Relaxed crystal structures

Ba3Lu2O5I2 (I4/mmm), relaxed in r2SCAN:
{"group": "I4/mmm", "cell": {"a": 4.395, "c": 28.541}, "sites": [["Ba", "2b", 0, 0, 0.5], ["Ba", "4e", 0, 0, 0.3622], ["Lu", "4e", 0, 0, 0.0723], ["O", "2a", 0, 0, 0], ["O", "8g", 0, 0.5, 0.0809], ["I", "4e", 0, 0, 0.1954]]}

BaYHO2 (P3221), relaxed in r2SCAN:
{"group": "P3_221", "cell": {"a": 6.178, "c": 7.517}, "sites": [["Ba", "3a", 0.3367, 0, "2/3"], ["Y", "3b", 0.3514, 0, "1/6"], ["O", "6c", 0.1122, 0.627, 0.0423], ["H", "3a", 0.889, 0, "2/3"]]}

Ba2LuMgH3O3 (R3m), relaxed in HSEsol:
{"group": "R3m", "cell": {"a": 5.943, "c": 14.36}, "sites": [["Ba", "3a", 0, 0, 0.252], ["Ba", "3a", 0, 0, 0.7478], ["Lu", "3a", 0, 0, 0.0089], ["Mg", "3a", 0, 0, 0.4806], ["O", "9b", 0.1711, 0.8289, 0.0786], ["H", "9b", 0.8301, 0.1699, 0.9091]]}

Ba4Lu3HO7I2 (I4mm), relaxed in HSEsol:
{"group": "I4mm", "cell": {"a": 4.339, "c": 36.304}, "sites": [["Ba", "2a", 0, 0, 0.5579], ["Ba", "2a", 0, 0, 0.6712], ["Ba", "2a", 0, 0, 0.4496], ["Ba", "2a", 0, 0, 0.3415], ["Lu", "2a", 0, 0, 0.1227], ["Lu", "2a", 0, 0, 0.0062], ["Lu", "2a", 0, 0, 0.8923], ["H", "2a", 0, 0, 0.067], ["O", "2a", 0, 0, 0.9489], ["O", "4b", 0, 0.5, 0.1281], ["O", "4b", 0, 0.5, 0.0134], ["O", "4b", 0, 0.5, 0.885], ["I", "2a", 0, 0, 0.2149], ["I", "2a", 0, 0, 0.7961]]}

Ba4Lu2ScHO7I2 (I4mm), relaxed in r2SCAN:
{"group": "I4mm", "cell": {"a": 4.33, "c": 37.024}, "sites": [["Ba", "2a", 0, 0, 0.5514], ["Ba", "2a", 0, 0, 0.6634], ["Ba", "2a", 0, 0, 0.4486], ["Ba", "2a", 0, 0, 0.3397], ["Lu", "2a", 0, 0, 0.1137], ["Sc", "2a", 0, 0, 0.0008], ["Lu", "2a", 0, 0, 0.8917], ["H", "2a", 0, 0, 0.059], ["O", "2a", 0, 0, 0.9477], ["O", "4b", 0, 0.5, 0.1194], ["O", "4b", 0, 0.5, 0.0065], ["O", "4b", 0, 0.5, 0.8834], ["I", "2a", 0, 0, 0.2074], ["I", "2a", 0, 0, 0.7929]]}

Ba3Lu2H2O5 (P4/nmm), relaxed in HSEsol:
{"group": "P4/nmm", "origin": 2, "cell": {"a": 4.285, "c": 22.003}, "sites": [["Ba", "2c", 0.25, 0.25, 0.9225], ["Ba", "2c", 0.25, 0.25, 0.7343], ["Ba", "2c", 0.25, 0.25, 0.5631], ["Lu", "2c", 0.25, 0.25, 0.1566], ["Lu", "2c", 0.25, 0.25, 0.3545], ["H", "2c", 0.25, 0.25, 0.051], ["H", "2c", 0.25, 0.25, 0.2505], ["O", "2c", 0.25, 0.25, 0.4499], ["O", "4f", 0.75, 0.25, 0.1461], ["O", "4f", 0.75, 0.25, 0.3394]]}

Ba3Lu3H2O6F (C2), relaxed in r2SCAN:
{"group": "C2", "cell": {"a": 10.574, "b": 6.073, "c": 7.398, "beta": 89.35}, "sites": [["Ba", "2a", 0, 0.6615, 0], ["Ba", "4c", 0.1686, 0.169, 0.6657], ["Lu", "2b", 0, 0.6491, 0.5], ["Lu", "4c", 0.178, 0.1756, 0.1679], ["F", "2a", 0, 0.1208, 0], ["H", "4c", 0.4355, 0.4412, 0.6603], ["O", "4c", 0.7437, 0.375, 0.0373], ["O", "4c", 0.9363, 0.4282, 0.7005], ["O", "4c", 0.3202, 0.1963, 0.3643]]}

Ba6Lu3MgHO9Br4 (Amm2), relaxed in HSEsol:
{"group": "Amm2", "cell": {"a": 6.101, "b": 6.098, "c": 25.038}, "sites": [["Ba", "2b", 0.5, 0, 0.006], ["Ba", "2a", 0, 0, 0.506], ["Ba", "2b", 0.5, 0, 0.1499], ["Ba", "2a", 0, 0, 0.6495], ["Ba", "2b", 0.5, 0, 0.8438], ["Ba", "2a", 0, 0, 0.3447], ["Lu", "2a", 0, 0, 0.0825], ["Lu", "2a", 0, 0, 0.9148], ["Lu", "2b", 0.5, 0, 0.4198], ["Mg", "2b", 0.5, 0, 0.5759], ["H", "2a", 0, 0, -0.0016], ["O", "2b", 0.5, 0, 0.4995], ["O", "8f", 0.2499, 0.2501, 0.0839], ["O", "8f", 0.2474, 0.2477, 0.9074], ["Br", "2a", 0, 0, 0.1993], ["Br", "2a", 0, 0, 0.7941], ["Br", "2b", 0.5, 0, 0.7001], ["Br", "2b", 0.5, 0, 0.2923]]}

Ba4Lu3HO7Br2 (I4mm), relaxed in HSEsol:
{"group": "I4mm", "cell": {"a": 4.325, "c": 33.795}, "sites": [["Ba", "2a", 0, 0, 0.5556], ["Ba", "2a", 0, 0, 0.6782], ["Ba", "2a", 0, 0, 0.4391], ["Ba", "2a", 0, 0, 0.322], ["Lu", "2a", 0, 0, 0.125], ["Lu", "2a", 0, 0, -0.0002], ["Lu", "2a", 0, 0, 0.8772], ["H", "2a", 0, 0, 0.0651], ["O", "2a", 0, 0, 0.9381], ["O", "4b", 0, 0.5, 0.1312], ["O", "4b", 0, 0.5, 0.0075], ["O", "4b", 0, 0.5, 0.8689], ["Br", "2a", 0, 0, 0.2144], ["Br", "2a", 0, 0, 0.7837]]}

Ba4Lu3HO7I2 (Cmcm), relaxed in r2SCAN:
{"group": "Cmcm", "cell": {"a": 6.207, "b": 36.939, "c": 6.207}, "sites": [["Ba", "4c", 0, 0.8026, 0.25], ["Ba", "4c", 0, 0.6974, 0.25], ["Ba", "4c", 0, 0.9129, 0.25], ["Ba", "4c", 0, 0.5872, 0.25], ["Lu", "4c", 0, 0.3648, 0.25], ["Lu", "4c", 0, 0.2473, 0.25], ["Lu", "4c", 0, 0.1369, 0.25], ["H", "4c", 0, 0.3086, 0.25], ["O", "4c", 0, 0.1915, 0.25], ["O", "8d", 0.25, 0.25, 0], ["O", "16h", 0.2476, 0.3697, 0.0024], ["I", "4c", 0, 0.4571, 0.25], ["I", "4c", 0, 0.0421, 0.25]]}

Ba4Lu3HO7I2 (P21), relaxed in r2SCAN:
{"group": "P2_1", "cell": {"a": 6.201, "b": 6.201, "c": 18.734, "beta": 99.54}, "sites": [["Ba", "2a", 0.0873, 0, 0.1744], ["Ba", "2a", 0.2064, 0.0165, 0.3937], ["Ba", "2a", 0.2991, 0.0029, 0.6072], ["Ba", "2a", 0.4127, -0.0028, 0.8258], ["Lu", "2a", 0.1363, 0.5042, 0.2713], ["Lu", "2a", 0.2522, 0.5051, 0.5057], ["Lu", "2a", 0.3617, 0.4943, 0.7247], ["O", "2a", 0.3169, 0.4446, 0.6161], ["O", "2a", 0.3756, 0.7465, 0.2547], ["O", "2a", 0.8801, 0.7468, 0.2557], ["O", "2a", 0.3808, 0.2505, 0.2671], ["O", "2a", 0.8861, 0.2516, 0.2675], ["O", "2a", 0.4958, 0.7689, 0.5136], ["O", "2a", 0.9969, 0.7483, 0.5134], ["H", "2a", 0.1919, 0.5436, 0.3831], ["I", "2a", 0.0428, 0.4973, 0.0858], ["I", "2a", 0.4577, 0.4994, 0.9158]]}
